Relaxed point defects in HfZr11Si6 (Fmm2)

Each is one defect in a periodic cell, named by the atoms that it adds and removes. Nearby atoms may have rearranged, and its site needn't be the most stable one. Unless it was free, the lattice is the bulk crystal's, which may come from another functional.

One Hf vacancy (Hf3Si24Zr44, net moment 2.3 μB), relaxed in r2SCAN:
71
Lattice="0 0 9.3741 -9.3576 -7.9303 -4.687 18.7153 0 -18.7481" pbc="T T T"
Zr 9.358 -5.294 -17.27
Zr 14.033 -2.646 -17.274
Si 7.031 -6.621 -16.385
Si 11.695 -3.962 -16.405
Si 16.394 -1.316 -16.421
Zr 7.865 -5.239 -14.067
Zr 10.851 -5.239 -14.067
Zr 12.571 -2.628 -14.061
Zr 15.52 -2.627 -14.059
Zr 17.226 0 -14.034
Zr 4.676 -5.285 -12.587
Zr 9.358 -2.657 -12.583
Hf 14.055 0 -12.574
Si 2.337 -6.617 -11.722
Si 7.036 -6.615 -11.734
Si 7.006 -3.959 -11.715
Si 11.709 -3.959 -11.715
Si 11.709 -1.314 -11.72
Si 16.389 -1.309 -11.698
Zr 9.358 -5.295 -10.873
Zr 14.043 -2.64 -10.853
Zr 3.213 -5.303 -9.374
Zr 6.162 -5.303 -9.372
Zr 7.886 -2.643 -9.377
Zr 10.829 -2.643 -9.377
Zr 12.562 0 -9.375
Zr 15.503 0 -9.373
Zr 0 -5.273 -7.896
Zr 4.682 -2.646 -7.9
Hf 9.358 0 -7.902
Si -2.352 -6.616 -7.033
Si 2.352 -6.616 -7.033
Si 2.351 -3.971 -7.028
Si 7.021 -3.962 -7.031
Si 7.021 -1.313 -7.035
Si 11.695 -1.313 -7.035
Zr 4.685 -5.291 -6.166
Zr 9.358 -2.639 -6.167
Zr 14.056 0 -6.18
Zr -1.472 -5.288 -4.69
Zr 1.472 -5.288 -4.69
Zr 3.195 -2.627 -4.685
Zr 6.144 -2.628 -4.687
Zr 7.881 0 -4.691
Zr 10.834 0 -4.691
Zr -4.676 -5.285 -3.213
Zr 0 -2.636 -3.209
Hf 4.661 0 -3.199
Si -7.036 -6.615 -2.36
Si -2.337 -6.617 -2.348
Si -2.337 -3.968 -2.344
Si 2.337 -3.968 -2.344
Si 2.327 -1.309 -2.324
Si 7.006 -1.314 -2.346
Zr 0 -5.291 -1.48
Zr 4.672 -2.64 -1.479
Zr 9.358 0 -1.483
Zr -6.162 -5.303 0.002
Zr -3.213 -5.303 0
Zr -1.493 -2.691 -0.006
Zr 1.493 -2.691 -0.006
Zr 3.212 0 0.001
Zr 6.154 0 -0.001
Si -2.351 -3.971 2.346
Si 2.322 -1.316 2.327
Si -7.031 -6.621 2.363
Zr -4.685 -5.291 3.208
Zr 0 -2.635 3.188
Zr 4.659 0 3.194
Zr 1.49 0 4.714
Zr 0 0 7.983

One Zr vacancy (Hf4Si24Zr43, net moment 2.2 μB), relaxed in r2SCAN:
71
Lattice="0 0 9.3741 -9.3576 -7.9303 -4.687 18.7153 0 -18.7481" pbc="T T T"
Hf 9.358 -7.925 -21.953
Zr 14.038 -2.637 -17.274
Si 7.026 -6.608 -16.42
Si 11.679 -3.971 -16.419
Si 16.384 -1.318 -16.407
Zr 9.358 -7.917 -15.565
Zr 3.208 -7.925 -14.065
Zr 6.167 -7.922 -14.065
Zr 12.552 -2.641 -14.06
Zr 15.503 -2.638 -14.06
Zr 17.223 -0.045 -14.07
Zr 7.876 -5.296 -14.032
Zr 10.839 -5.296 -14.032
Zr 4.696 -5.289 -12.579
Zr 9.358 -2.645 -12.582
Hf 14.034 -0.004 -12.581
Si 2.339 -6.61 -11.72
Si 7.042 -6.604 -11.701
Si 7.037 -3.975 -11.698
Si 11.678 -3.975 -11.698
Si 11.7 -1.315 -11.719
Si 16.361 -1.32 -11.717
Zr 4.685 -7.928 -10.858
Zr 14.03 -2.644 -10.853
Zr 9.358 -5.292 -10.762
Zr 3.208 -5.297 -9.37
Zr 6.145 -5.298 -9.368
Zr 7.871 -2.587 -9.378
Zr 10.844 -2.587 -9.378
Zr 0 -5.289 -7.907
Zr 4.677 -2.637 -7.899
Hf 9.358 -0.02 -7.893
Si -2.348 -6.609 -7.034
Si 2.348 -6.609 -7.034
Si 2.342 -3.969 -7.033
Si 7.036 -3.971 -7.045
Si 7.014 -1.314 -7.031
Si 11.702 -1.314 -7.031
Zr 0 -7.929 -6.172
Zr 4.699 -5.288 -6.176
Zr 9.358 -2.651 -6.185
Zr -6.167 -7.922 -4.691
Zr -3.208 -7.925 -4.691
Zr -1.472 -5.295 -4.686
Zr 1.472 -5.295 -4.686
Zr 3.212 -2.638 -4.686
Zr 6.163 -2.641 -4.686
Zr 7.883 -0.01 -4.695
Zr 10.833 -0.01 -4.695
Zr -4.696 -5.289 -3.205
Zr 0 -2.622 -3.209
Hf 4.681 -0.004 -3.207
Si -7.042 -6.604 -2.326
Si -2.339 -6.61 -2.346
Si -2.345 -3.968 -2.344
Si 2.345 -3.968 -2.344
Si 2.355 -1.32 -2.343
Si 7.015 -1.315 -2.345
Zr -4.685 -7.928 -1.484
Zr 0 -5.288 -1.476
Zr 4.685 -2.644 -1.479
Zr -6.145 -5.298 0.006
Zr -3.208 -5.297 0.005
Zr -1.471 -2.624 -0.003
Zr 1.471 -2.624 -0.003
Si -7.026 -6.608 2.328
Si -2.342 -3.969 2.341
Si 2.332 -1.318 2.342
Zr -4.699 -5.288 3.198
Zr 0 -2.643 3.207
Zr 1.492 -0.045 4.678

One Si vacancy (Hf4Si23Zr44), relaxed in r2SCAN:
71
Lattice="0 0 9.3741 -9.3576 -7.9303 -4.687 18.7153 0 -18.7481" pbc="T T T"
Zr 7.879 -7.927 -18.755
Hf 4.688 -7.922 -17.271
Zr 9.366 -5.289 -17.287
Zr 14.028 -2.641 -17.287
Si 7.019 -6.611 -16.405
Si 11.697 -3.965 -16.404
Si 16.375 -1.32 -16.405
Zr 3.208 -7.924 -14.055
Zr 7.914 -5.295 -14.057
Zr 15.48 -2.635 -14.057
Zr 10.851 -5.318 -14.044
Zr 12.543 -2.612 -14.044
Zr 4.683 -5.283 -12.584
Zr 9.382 -2.62 -12.561
Si 2.334 -6.605 -11.72
Si 7.025 -6.61 -11.721
Si 7.038 -3.965 -11.717
Si 11.706 -1.251 -11.72
Si 16.369 -1.32 -11.721
Zr 9.379 -5.312 -10.872
Zr 14.015 -2.619 -10.872
Zr 1.472 -7.924 -9.386
Zr 3.211 -5.288 -9.371
Zr 6.157 -5.293 -9.373
Zr 7.914 -2.635 -9.374
Zr 10.852 -2.612 -9.386
Zr 15.516 -0.004 -9.381
Hf -4.684 -7.927 -7.887
Zr -0.004 -5.282 -7.9
Zr 4.683 -2.649 -7.9
Hf 9.363 -0.003 -7.887
Si -2.351 -6.61 -7.034
Si 2.346 -6.628 -7.033
Si 2.339 -3.965 -7.03
Si 7.03 -3.965 -7.03
Si 7.03 -1.32 -7.034
Si 11.692 -1.322 -7.032
Zr -0.008 -7.925 -6.164
Zr 4.683 -5.279 -6.16
Zr 14.031 -0.003 -6.173
Zr 9.367 -2.642 -6.146
Zr -3.2 -7.926 -4.685
Zr -1.478 -5.293 -4.683
Zr 1.467 -5.288 -4.686
Zr 3.211 -2.642 -4.686
Zr 6.157 -2.637 -4.683
Zr 7.878 -0.004 -4.685
Zr -4.703 -5.311 -3.187
Zr -0.004 -2.647 -3.21
Si -7.027 -6.679 -2.346
Si -2.336 -6.61 -2.343
Si -2.36 -3.965 -2.343
Si 2.339 -3.965 -2.344
Si 2.345 -1.326 -2.346
Si 7.015 -1.321 -2.343
Zr -0.004 -5.282 -1.476
Zr 4.683 -2.648 -1.476
Zr -6.174 -5.319 -0.012
Zr -3.236 -5.295 0
Zr -1.478 -2.638 0.001
Zr 1.467 -2.643 0.003
Zr 3.207 -0.006 -0.012
Hf -0.009 -0.008 1.477
Si -7.013 -6.608 2.342
Si -2.352 -3.966 2.344
Si 2.333 -1.303 2.341
Zr -9.353 -7.928 3.201
Zr -4.688 -5.288 3.228
Zr -0.004 -2.651 3.214
Zr 4.686 -0.006 3.21
Zr 1.471 -0.006 4.693
